Relaxed structures: Fm-3m Au(111) on P212121 Ag2SiO3(010)

12 cells of Au(111) on 2 of Ag2SiO3(010), with [01-1] along [100]; the film is strained by +4.4% and −1.2% in the plane and −2.1% along its normal. The learned potential PET-MAD placed the film on the substrate, for up to three pairs of terminations. DFT then relaxed up to 6 Å on each side of the interface, with the rest of the substrate held and the rest of the film rigid, and the same atoms of each slab alone.

The interface (Ag56Au60O84Si28), relaxed in r2SCAN+rVV10:
228
Lattice="9.102 0 0 0 9.9527 0 0 0 50.4" pbc="T T F"
O 0.232 5.707 7.226
O 4.783 5.707 7.226
Ag 1.977 6.806 7.55
Ag 6.528 6.806 7.55
Si 4.211 5.603 8.71
Si 8.762 5.603 8.71
O 3.061 4.461 8.922
O 7.612 4.461 8.922
O 3.551 7.104 9.046
O 8.102 7.104 9.046
Ag 0.621 8.758 9.005
Ag 5.172 8.758 9.005
O 0.782 5.334 9.899
O 5.333 5.334 9.899
O 1.323 2.733 10.052
O 5.875 2.733 10.052
Si 1.981 4.207 10.129
Si 6.532 4.207 10.129
Ag 2.672 1.148 10.259
Ag 7.223 1.148 10.259
Ag 2.323 7.495 10.757
Ag 6.874 7.495 10.757
O 4.138 9.669 10.766
O 8.689 9.669 10.766
O 2.632 4.495 11.586
O 7.183 4.495 11.586
Ag 4.448 2.779 11.803
Ag 8.999 2.779 11.803
Ag 4.122 5.961 12.172
Ag 8.673 5.961 12.172
Si 0.222 9.335 12.207
Si 4.773 9.335 12.207
O 0.863 7.844 12.305
O 5.414 7.844 12.305
O 1.373 0.5 12.557
O 5.924 0.5 12.557
O 3.651 9.441 13.403
O 8.202 9.441 13.403
Si 2.507 0.63 13.739
Si 7.058 0.63 13.739
O 3.203 2.099 13.651
O 7.754 2.099 13.651
Ag 1.829 3.807 13.794
Ag 6.38 3.807 13.794
Ag 2.177 7.178 14.06
Ag 6.728 7.178 14.06
O 0.414 5.338 14.264
O 4.965 5.338 14.264
O 1.861 0.361 15.182
O 6.412 0.361 15.182
Ag 0.098 2.202 15.386
Ag 4.649 2.202 15.386
Si 4.32 5.606 15.706
Si 8.871 5.606 15.706
Ag 0.446 8.783 15.652
Ag 4.997 8.783 15.652
O 3.623 7.075 15.794
O 8.174 7.075 15.794
O 3.176 4.465 16.043
O 7.727 4.465 16.043
O 0.9 5.488 16.902
O 5.451 5.488 16.902
O 1.348 2.877 17.15
O 5.899 2.877 17.15
Si 2.044 4.346 17.238
Si 6.595 4.346 17.238
Ag 2.722 1.169 17.293
Ag 7.273 1.169 17.293
Ag 2.374 7.751 17.558
Ag 6.925 7.751 17.558
O 4.137 9.591 17.762
O 8.688 9.591 17.762
O 2.69 4.615 18.681
O 7.241 4.615 18.681
Ag 4.453 2.774 18.885
Ag 9.004 2.774 18.885
Ag 4.105 6.146 19.151
Ag 8.656 6.146 19.151
Si 0.231 9.322 19.205
Si 4.782 9.322 19.205
O 0.928 7.854 19.293
O 5.479 7.854 19.293
O 1.375 0.512 19.542
O 5.926 0.512 19.542
O 3.651 9.441 20.4
O 8.202 9.441 20.4
O 3.203 2.099 20.649
O 7.754 2.099 20.649
Si 2.507 0.63 20.737
Si 7.058 0.63 20.737
Ag 1.829 3.807 20.791
Ag 6.38 3.807 20.791
Ag 2.177 7.178 21.057
Ag 6.728 7.178 21.057
O 0.414 5.338 21.261
O 4.965 5.338 21.261
O 1.861 0.361 22.18
O 6.412 0.361 22.18
Ag 0.098 2.202 22.384
Ag 4.649 2.202 22.384
Ag 0.446 8.783 22.649
Ag 4.997 8.783 22.649
Si 4.32 5.606 22.704
Si 8.871 5.606 22.704
O 3.623 7.075 22.792
O 8.174 7.075 22.792
O 3.176 4.465 23.04
O 7.727 4.465 23.04
O 0.9 5.488 23.899
O 5.451 5.488 23.899
O 1.348 2.877 24.148
O 5.899 2.877 24.148
Si 2.044 4.346 24.236
Si 6.595 4.346 24.236
Ag 2.722 1.169 24.29
Ag 7.273 1.169 24.29
Ag 2.374 7.751 24.556
Ag 6.925 7.751 24.556
O 4.137 9.591 24.76
O 8.688 9.591 24.76
O 2.69 4.615 25.678
O 7.241 4.615 25.678
Ag 4.453 2.774 25.882
Ag 9.004 2.774 25.882
Ag 4.105 6.146 26.148
Ag 8.656 6.146 26.148
Si 0.231 9.322 26.203
Si 4.782 9.322 26.203
O 0.928 7.854 26.29
O 5.479 7.854 26.29
O 1.344 0.522 26.553
O 5.909 0.504 26.655
O 3.627 9.446 27.371
O 8.201 9.4 27.398
O 3.102 2.113 27.605
Si 2.482 0.619 27.737
O 7.781 2.065 27.71
Ag 1.719 3.955 27.713
Si 7.091 0.595 27.812
Ag 6.437 3.832 27.804
Ag 2.122 7.18 28.058
Ag 6.835 7.222 28.108
O 5.148 5.527 28.159
O 0.267 5.46 28.37
O 1.903 0.277 29.189
Ag 4.454 2.398 29.226
O 6.589 0.28 29.313
Ag 0.058 2.382 29.385
Si 4.352 5.807 29.534
O 3.652 7.257 29.638
Ag 4.922 8.93 29.565
O 3.156 4.682 29.676
Ag 0.508 8.767 29.824
Si 8.869 5.695 29.883
O 8.199 7.177 30.024
O 7.75 4.558 30.269
O 5.809 2.869 30.75
O 1.575 2.888 30.79
O 5.402 5.595 30.776
Si 2.176 4.365 30.977
O 0.993 5.517 30.957
Si 6.375 4.318 31.12
Ag 7.965 0.579 31.364
Ag 2.189 0.709 31.417
Ag 6.615 7.88 31.496
Ag 5.095 0.911 31.662
O 3.097 4.551 32.293
O 6.636 4.434 32.72
Au 2.012 8.606 33.509
Au 4.965 8.728 33.521
Au 8.263 8.611 33.618
Au 0.531 1.061 33.653
Au 3.558 6.297 33.732
Au 8.34 3.519 33.811
Au 0.532 6.156 33.813
Au 6.737 1.043 33.861
Au 3.416 1.071 33.851
Au 4.989 3.331 33.919
Au 1.965 3.565 33.944
Au 6.564 6.422 33.886
Au 5.085 5.334 36.048
Au 3.612 7.867 36.027
Au 2.031 0.319 36.144
Au 5.091 0.383 36.103
Au 8.185 0.359 36.141
Au 0.55 2.835 36.144
Au 6.654 2.86 36.117
Au 2.098 5.402 36.113
Au 8.103 5.37 36.091
Au 0.558 7.849 36.078
Au 6.606 7.926 36.124
Au 3.571 2.826 36.178
Au 2.074 2.095 38.429
Au 5.108 2.095 38.429
Au 8.142 2.095 38.429
Au 0.557 4.583 38.429
Au 3.591 4.583 38.429
Au 6.625 4.583 38.429
Au 2.074 7.072 38.429
Au 5.108 7.072 38.429
Au 8.142 7.072 38.429
Au 0.557 9.56 38.429
Au 3.591 9.56 38.429
Au 6.625 9.56 38.429
Au 0.558 1.289 40.743
Au 3.593 1.289 40.743
Au 6.627 1.289 40.743
Au 2.075 3.777 40.743
Au 5.109 3.777 40.743
Au 8.143 3.777 40.743
Au 0.558 6.265 40.743
Au 3.593 6.265 40.743
Au 6.627 6.265 40.743
Au 2.075 8.753 40.743
Au 5.109 8.753 40.743
Au 8.143 8.753 40.743
Au 2.077 0.473 43.11
Au 5.111 0.473 43.11
Au 8.145 0.473 43.11
Au 0.56 2.962 43.11
Au 3.594 2.962 43.11
Au 6.628 2.962 43.11
Au 2.077 5.45 43.11
Au 5.111 5.45 43.11
Au 8.145 5.45 43.11
Au 0.56 7.938 43.11
Au 3.594 7.938 43.11
Au 6.628 7.938 43.11

The strained slab of Fm-3m Au(111) alone (Au60), relaxed in r2SCAN+rVV10:
60
Lattice="9.102 0 0 0 9.9527 0 0 0 22.4" pbc="T T F"
Au 3.593 1.147 6.539
Au 6.625 1.148 6.539
Au 0.555 1.151 6.54
Au 2.075 3.636 6.539
Au 5.106 3.635 6.539
Au 8.14 3.639 6.539
Au 0.559 6.125 6.54
Au 3.59 6.125 6.539
Au 6.621 6.125 6.539
Au 2.072 8.615 6.539
Au 5.108 8.613 6.539
Au 8.141 8.611 6.54
Au 2.072 0.382 8.879
Au 5.106 0.381 8.88
Au 8.14 0.381 8.879
Au 0.554 2.87 8.879
Au 3.588 2.868 8.88
Au 6.623 2.869 8.879
Au 2.072 5.357 8.88
Au 5.105 5.356 8.88
Au 8.139 5.359 8.878
Au 0.555 7.846 8.88
Au 3.589 7.845 8.879
Au 6.622 7.845 8.88
Au 2.071 2.088 11.2
Au 5.105 2.088 11.2
Au 8.139 2.088 11.2
Au 0.554 4.577 11.2
Au 3.588 4.577 11.2
Au 6.622 4.577 11.2
Au 2.071 7.065 11.2
Au 5.105 7.065 11.2
Au 8.139 7.065 11.2
Au 0.554 9.553 11.2
Au 3.588 9.553 11.2
Au 6.622 9.553 11.2
Au 0.555 1.282 13.513
Au 3.589 1.282 13.513
Au 6.623 1.282 13.513
Au 2.072 3.77 13.513
Au 5.106 3.77 13.513
Au 8.14 3.77 13.513
Au 0.555 6.258 13.513
Au 3.589 6.258 13.513
Au 6.623 6.258 13.513
Au 2.072 8.746 13.513
Au 5.106 8.746 13.513
Au 8.14 8.746 13.513
Au 2.073 0.467 15.88
Au 5.107 0.467 15.88
Au 8.141 0.467 15.88
Au 0.556 2.955 15.88
Au 3.59 2.955 15.88
Au 6.624 2.955 15.88
Au 2.073 5.443 15.88
Au 5.107 5.443 15.88
Au 8.141 5.443 15.88
Au 0.556 7.931 15.88
Au 3.59 7.931 15.88
Au 6.624 7.931 15.88
